Relaxed structures: amorphous Ta77Pb23 oxide

A learned potential made each cell by melting and quenching, and DFT then relaxed it at 0 K.

A cell of the glass, with its volume free (O67Pb7Ta24), relaxed in r2SCAN+rVV10:
98
Lattice="11.2976 0 0 0 11.2976 0 0 0 11.2976" pbc="T T T"
O 7.281 11.073 0.065
O 10.392 1.652 0.481
Ta 10.521 7.134 0.491
O 3.231 7.749 0.501
O 4.857 9.651 0.527
Ta 5.632 0.103 0.697
O 1.572 3.702 0.693
Ta 5.179 7.499 0.733
O 9.379 8.67 0.803
O 5.743 2.213 0.934
O 5.453 5.532 0.876
O 6.888 8.128 1.134
O 7.883 3.792 1.275
O 0.593 8.462 1.273
Ta 5.955 3.919 1.745
Ta 1.994 7.054 1.739
O 0.125 5.995 2.044
O 8.967 6.499 1.968
O 11.26 10.961 2.107
Ta 10.709 1.473 2.228
O 2.62 5.391 2.314
O 10.37 3.636 2.354
Ta 1.032 4.215 2.491
Ta 8.254 8.43 2.499
O 5.823 0.069 2.639
O 4.667 7.457 2.651
Ta 8.884 4.813 2.792
O 8.118 10.235 2.769
O 1.038 2.289 2.919
Ta 0.27 9.331 3.066
O 9.055 1.387 3.238
O 4.717 3.769 3.187
O 7.03 4.554 3.343
O 1.818 8.192 3.319
O 10.011 8.433 3.544
Ta 7.379 0.519 3.756
O 7.082 7.73 3.84
O 6.458 2.086 4.268
O 1.078 4.874 4.312
O 9.368 4.983 4.543
Ta 5.151 7.383 4.456
O 0.746 10.441 4.505
O 3.343 6.772 4.824
Pb 3.72 11.269 4.799
Ta 5.702 3.82 4.914
O 5.762 5.775 5.227
O 5.127 9.17 5.184
O 7.506 10.999 5.386
Pb 10.523 2.969 5.61
Ta 1.976 5.844 5.718
Pb 8.83 7.217 6.013
O 4.3 3.471 6.065
O 7.14 3.608 6.238
O 10.149 9.976 6.304
O 2.619 10.159 6.303
O 0.928 7.159 6.456
Ta 0.798 10.544 6.459
O 5.045 0.15 6.582
O 1.663 3.999 6.567
O 0.731 1.036 6.85
O 9.213 1.366 6.942
O 3.328 5.659 7.11
O 7.536 8.949 7.085
Ta 5.738 9.593 7.052
Ta 8.71 10.905 7.163
O 5.066 7.744 7.353
O 10.31 3.893 7.578
O 8.125 5.656 7.702
Ta 3.052 3.726 7.799
Ta 6.982 4.09 8.039
O 10.05 7.152 8.004
O 3.762 1.956 8.058
O 0.794 9.579 8.134
O 6.869 11.047 8.118
O 5.394 4.981 8.416
Ta 5.203 0.828 8.507
Ta 0.547 7.722 8.5
Ta 4.217 6.63 8.624
O 4.681 10.032 8.645
O 6.402 2.309 8.699
Pb 10.931 1.791 8.819
Ta 9.804 5.257 8.794
O 0.555 5.742 8.834
O 2.597 7.636 8.914
O 9.386 10.696 8.903
O 1.664 3.044 9.027
O 8.299 4.011 9.445
O 3.121 4.954 9.454
O 5.222 7.3 10.108
Pb 8.18 9.208 10.075
O 10.762 4.01 10.2
O 11.154 8.155 10.17
Pb 2.986 9.726 10.161
Ta 1.287 4.533 10.303
O 4.672 0.653 10.367
O 9.491 6.216 10.548
Pb 8.265 2.233 10.905
O 1.159 6.279 11.273

A cell of the glass, with its volume free (O67Pb7Ta24), relaxed in r2SCAN+rVV10:
98
Lattice="11.4307 0 0 0 11.4307 0 0 0 11.4307" pbc="T T T"
Ta 4.117 4.61 0.12
O 3.766 2.678 0.322
O 5.592 5.869 0.282
O 10.084 8.352 0.391
O 1.808 0.809 0.472
O 6.257 2.11 0.691
Ta 9.352 6.642 0.725
O 4.099 8.979 0.7
O 2.649 5.247 1.036
O 8.951 10.891 0.95
Ta 3.407 1.062 1.584
O 10.443 5.536 1.646
O 7.768 6.95 1.703
O 10.508 2.03 2.076
O 4.971 4.191 2.068
O 7.505 4.162 2.113
Ta 6.33 5.701 2.142
Ta 9.579 0.52 2.418
O 11.222 10.673 2.411
Ta 3.964 8.712 2.464
O 2.833 10.796 2.458
Ta 6.364 2.518 2.626
O 4.735 7.01 2.572
O 5.009 1.047 2.66
O 7.932 1.475 2.767
O 2.672 2.333 2.894
O 2.195 8.333 3.119
Pb 3.037 5.243 3.186
Pb 9.95 3.959 3.32
Ta 1.246 10.365 3.533
O 5.118 9.785 3.558
Pb 9.554 8.668 3.891
O 6.421 5.772 4.025
O 9.32 11.185 4.163
O 5.888 2.997 4.346
O 0.842 3.639 4.267
O 1.066 0.581 4.434
O 9.141 6.479 4.481
Ta 2.187 2.136 4.711
O 0.322 9.061 4.68
O 2.722 9.946 5.045
Ta 4.853 10.938 5.045
O 1.201 6.321 5.131
O 6.616 0.136 5.244
O 3.737 1.093 5.283
O 9.284 2.006 5.415
O 6.69 7.99 5.405
Ta 2.017 8.168 5.38
Ta 7.612 6.228 5.468
O 3.762 7.468 5.498
O 2.927 3.778 5.613
Ta 8.533 0.198 5.881
O 7.81 4.341 5.858
Ta 1.046 4.639 5.947
O 8.906 9.487 5.935
Pb 5.268 3.468 6.38
O 10.641 4.426 6.35
O 1.075 2.279 6.487
O 4.887 9.828 6.517
Ta 5.329 7.846 6.72
O 5.854 5.954 6.796
Ta 9.087 3.342 6.862
O 10.056 0.15 7.075
O 8.537 6.971 7.145
O 1.671 8.148 7.248
O 7.779 1.712 7.258
O 7.68 10.662 7.574
O 1.022 10.817 7.561
Ta 0.157 1.138 7.651
O 1.713 5.27 7.655
Ta 8.516 8.768 7.693
O 6.588 8.33 8.123
O 10.286 2.465 8.23
O 10.462 8.814 8.196
O 4.056 7.532 8.3
O 8.417 4.222 8.429
Ta 0.776 9.306 8.697
Ta 2.5 6.59 8.756
Ta 7.768 0.658 8.904
Pb 6.78 5.657 9.219
O 0.989 1.374 9.341
O 3.807 1.547 9.251
O 2.598 10.186 9.555
O 6.117 0.152 9.652
O 1.335 7.68 9.722
O 8.425 9.2 9.742
O 7.31 2.303 9.794
O 9.31 0.314 9.905
O 5.227 3.784 9.994
O 3.246 5.477 9.994
Pb 4.908 9.459 10.039
Ta 2.498 0.544 10.15
Pb 9.398 3.379 10.323
O 0.037 10.189 10.276
Ta 5.409 1.919 10.479
O 8.832 5.732 10.648
Ta 9.683 10.005 10.858
O 4.261 0.289 11.389

A cell of the glass, with its volume free (O68Pb8Ta24), relaxed in r2SCAN+rVV10:
100
Lattice="11.5446 0 0 0 11.5446 0 0 0 11.5446" pbc="T T T"
O 11.308 2.928 0.356
O 9.781 0.66 0.632
O 7.291 1.646 0.607
O 5.252 7.131 0.61
O 7.008 5.376 0.829
O 2.288 6.502 0.947
Ta 1.706 2.816 0.968
Pb 0.201 10.656 1.111
O 2.771 9.488 1.432
O 1.578 1.171 1.61
Pb 5.099 1.315 1.642
O 8.46 7.527 1.623
Pb 10.076 4.521 1.816
O 8.266 10.351 1.85
Ta 8.47 0.732 2.017
O 3.265 3.413 2.032
O 0.862 4.336 2.092
Ta 6.32 6.559 2.252
Ta 1.507 6.111 2.511
O 8.506 2.563 2.82
O 11.14 6.46 2.791
O 4.754 5.779 2.888
O 10.383 9.334 2.895
O 6.727 0.438 3.002
O 1.378 8.044 3.14
O 6.529 8.282 3.082
Ta 8.411 8.942 3.115
O 5.738 3.162 3.164
O 10.029 0.474 3.273
Ta 2.743 9.701 3.264
O 7.304 5.462 3.488
O 4.342 10.766 3.494
O 1.295 10.78 3.557
Ta 4.162 4.057 3.682
Ta 7.687 3.672 4.081
O 2.543 5.648 4.132
Ta 11.131 8.013 4.083
O 9.276 7.629 4.395
Ta 6.074 10.76 4.498
O 3.139 2.614 4.634
O 7.883 10.059 4.56
Ta 11.17 11.489 4.701
O 9.257 4.304 4.84
O 3.124 8.55 4.778
O 0.943 1.195 5.279
O 11.347 9.595 5.347
O 4.923 4.372 5.409
O 7.113 2.803 5.639
O 0.386 6.974 5.553
O 5.399 9.416 5.736
O 6.178 0.424 5.778
Ta 2.284 6.72 5.865
O 10.094 0.314 6.09
Ta 2.659 1.527 6.07
O 3.168 11.193 6.105
Pb 9.177 5.936 6.354
O 4.245 7.118 6.572
Ta 3.72 9.423 6.575
O 4.437 2.056 6.885
Ta 5.745 3.356 6.93
O 6.953 5.21 6.935
O 2.153 5.338 6.967
O 2.127 8.337 7.065
Pb 8.125 0.512 7.204
Ta 5.627 6.398 7.606
O 6.898 7.822 7.564
O 2.053 2.297 7.725
Pb 11.541 9.266 7.674
O 0.963 11.273 7.932
O 9.088 9.647 8.02
O 4.781 4.62 8.122
O 6.889 2.527 8.303
O 9.764 4.813 8.421
O 4.178 9.698 8.377
O 6.587 10.515 8.801
Ta 7.679 8.983 8.899
O 11.34 2.285 9.111
Pb 2.587 4.366 9.1
Ta 1.392 1.028 9.156
O 5.381 6.821 9.471
O 3.106 0.277 9.609
O 8.673 1.126 9.741
O 8.332 6.983 9.715
Ta 4.854 11.062 9.67
Ta 8.89 5.089 9.94
O 6.984 4.395 10.004
O 5.656 1.221 10.205
Ta 7.259 2.267 10.214
O 0.223 0.325 10.563
Ta 10.4 1.782 10.652
O 2.14 2.523 10.686
O 9.03 3.321 10.806
O 8.111 9.176 10.768
Ta 5.669 5.608 10.959
O 4.272 4.522 11.065
Pb 3.327 8.223 11.242
O 4.87 10.135 11.185
O 9.982 5.898 11.305
O 10.812 8.637 11.431
Ta 9.243 7.791 11.453

A cell of the glass, with its volume free (O67Pb7Ta24), relaxed in r2SCAN+rVV10:
98
Lattice="11.5523 0 0 0 11.5523 0 0 0 11.5523" pbc="T T T"
Ta 7.922 2.49 0.014
O 7.273 0.697 0.131
O 10.173 7.91 0.122
O 8.75 4.292 0.26
O 2.51 0.754 0.388
Ta 9.514 5.948 0.397
O 2.262 7.295 0.524
O 8.969 10 0.521
Ta 11.14 1.429 0.936
O 11.396 5.513 0.945
O 5.187 10.654 0.939
Pb 4.617 8.338 1.007
Ta 7.144 10.554 0.981
O 9.403 1.951 1.423
Ta 10.644 9.315 1.388
Pb 4.87 3.8 1.495
Ta 3.706 0.179 1.68
O 4.776 1.645 1.767
Ta 1.186 6.394 1.847
O 11.001 11.169 1.919
O 7.23 2.922 2.101
O 9.082 6.343 2.248
O 0.444 8.151 2.19
O 7.044 8.926 2.173
O 2.636 5.188 2.353
O 3.353 9.731 2.414
O 0.477 1.714 2.583
O 7.581 0.013 2.684
O 9.653 8.947 2.912
Ta 8.043 7.603 3.185
Ta 8.065 1.695 3.255
O 3.137 0.422 3.526
O 6.582 6.518 3.548
Ta 11.497 0.259 3.82
O 0.888 6.2 3.765
O 1.077 10.29 3.886
O 2.964 3.061 4.029
O 9.758 1.468 4.221
Ta 2.251 4.818 4.286
Ta 3.04 9.918 4.364
O 4.976 9.591 4.73
O 7.078 1.988 4.824
Pb 11.537 8.266 4.754
O 8.736 7.615 4.952
O 0.922 1.135 5.115
O 2.401 8.382 5.107
O 10.414 10.864 5.204
Ta 2.889 1.542 5.263
O 0.817 4.15 5.327
Pb 6.129 5.265 5.346
O 3.518 5.583 5.379
O 4.697 1.839 5.804
O 2.988 11.187 5.904
O 6.224 7.365 6.337
Ta 10.049 0.743 6.418
Ta 5.772 9.283 6.409
Ta 6.365 1.398 6.598
O 7.676 9.368 6.694
O 10.866 2.375 6.829
O 2.269 2.521 6.773
O 8.03 5.627 6.791
O 8.28 0.968 6.864
Ta 8.286 7.503 6.875
O 5.799 11.237 6.998
Ta 0.72 3.631 7.183
O 10.284 7.407 7.33
O 1.203 5.585 7.43
Pb 3.392 6.576 7.532
O 4.459 8.938 7.644
O 10.73 11.419 7.915
O 10.616 4.549 7.983
O 6.208 2.511 8.107
Pb 3.357 10.867 8.412
Ta 11.251 6.295 8.494
O 4.53 4.747 8.595
Pb 8.453 4.378 8.796
O 8.025 7.735 8.807
O 1.389 3.357 9.028
O 1.275 9.561 8.952
O 3.748 1.733 9.157
O 1.344 0.594 9.512
Ta 4.887 3.218 9.492
O 1.13 7.002 9.582
O 9.969 9.497 9.614
Ta 11.402 10.764 9.571
O 8.846 2.333 10.035
O 10.064 5.995 9.977
Ta 2.081 2.168 10.307
Ta 8.492 8.527 10.47
Ta 1.792 8.504 10.581
O 3.519 9.108 10.55
O 6.273 3.327 10.874
O 6.899 9.477 10.852
O 10.751 0.316 10.976
O 3.568 3.377 11.003
O 7.922 6.924 11.394
O 0.602 9.705 11.446
O 0.61 2.651 11.497

A cell of the glass, with its volume free (O67Pb7Ta24), relaxed in r2SCAN+rVV10:
98
Lattice="11.2228 0 0 0 11.2228 0 0 0 11.2228" pbc="T T T"
O 7.505 1.107 0.132
O 0.313 5.72 0.143
Ta 6.998 3.015 0.281
O 0.92 8.695 0.32
Pb 7.017 9.921 0.325
O 1.382 3.372 0.351
Ta 3.303 3.51 0.533
Ta 5.542 5.779 0.866
Ta 3.62 0.122 1.049
O 3.63 9.468 1.138
O 5.344 3.7 1.173
Pb 10.988 10.552 1.166
O 2.657 7.08 1.549
Ta 0.52 4.634 1.609
O 7.091 6.909 1.618
O 3.49 1.996 1.722
Ta 8.909 7.235 1.686
O 9.103 9.106 1.799
O 7.781 3.041 2.091
O 5.375 0.126 2.166
O 9.88 5.47 2.222
O 2.481 4.466 2.268
O 10.881 3.053 2.4
O 4.73 5.994 2.599
O 9.263 0.595 2.805
O 2.578 11.083 2.876
Ta 9.203 2.38 3.089
O 0.854 5.883 3.2
Ta 2.809 6.353 3.253
O 9.202 7.394 3.616
O 6.679 9.33 3.655
Pb 2.196 2.276 3.798
O 2.07 8.18 3.812
Ta 5.648 10.854 3.928
Pb 8.95 9.739 4.146
Ta 10.275 5.883 4.259
Ta 2.317 9.927 4.336
O 0.487 10.786 4.446
Pb 6.09 6.833 4.648
O 4.66 1.416 4.688
O 4.212 9.856 4.674
O 8.831 2.775 4.836
O 7.111 0.429 4.891
O 3.728 6.465 4.915
O 11.156 4.311 5.018
O 8.652 5.401 5.166
O 6.129 4.328 5.341
O 3.276 3.733 5.365
O 11.031 7.079 5.46
Ta 4.872 2.91 5.79
O 0.675 1.951 6.08
O 9.532 0.412 6.181
O 2.146 10.577 6.223
Ta 0.189 0.079 6.293
Ta 7.901 4.013 6.284
O 6.923 2.313 6.64
O 10.933 9.382 6.669
O 7.462 9.817 6.718
Ta 7.703 0.519 6.759
Ta 0.324 3.789 6.836
O 5.768 7.441 6.965
O 2.248 8.05 7.067
O 1.089 5.514 7.162
Pb 3.516 6.074 7.186
Ta 0.367 7.68 7.197
O 9.745 3.816 7.302
O 4.245 9.697 7.518
O 4.446 2.538 7.574
O 7.371 4.913 7.769
Ta 6.01 9.099 7.767
O 6.094 0.258 8.095
Ta 2.433 9.877 8.168
O 0.795 0.161 8.255
O 8.621 1.052 8.437
O 1.112 2.988 8.473
O 10.533 6.949 8.611
O 3.075 0.52 8.698
O 0.833 8.847 8.904
Ta 4.874 1.355 9.074
Pb 8.842 5.232 9.462
O 6.61 8.916 9.464
Ta 1.514 1.522 9.591
O 3.248 9.27 9.758
O 5.961 2.659 9.899
O 2.109 6.873 10.021
O 3.285 2.521 10.105
Ta 9.12 1.147 10.191
Ta 0.283 7.447 10.322
O 10.986 1.471 10.404
O 8.768 3.098 10.618
O 9.322 10.588 10.743
O 4.802 0.316 10.753
O 7.046 4.983 11.109
O 3.92 5.188 11.118
O 2.045 0.399 11.205
O 9.652 7.303 11.153
O 5.018 7.396 11.176
Ta 3.211 7.985 11.178
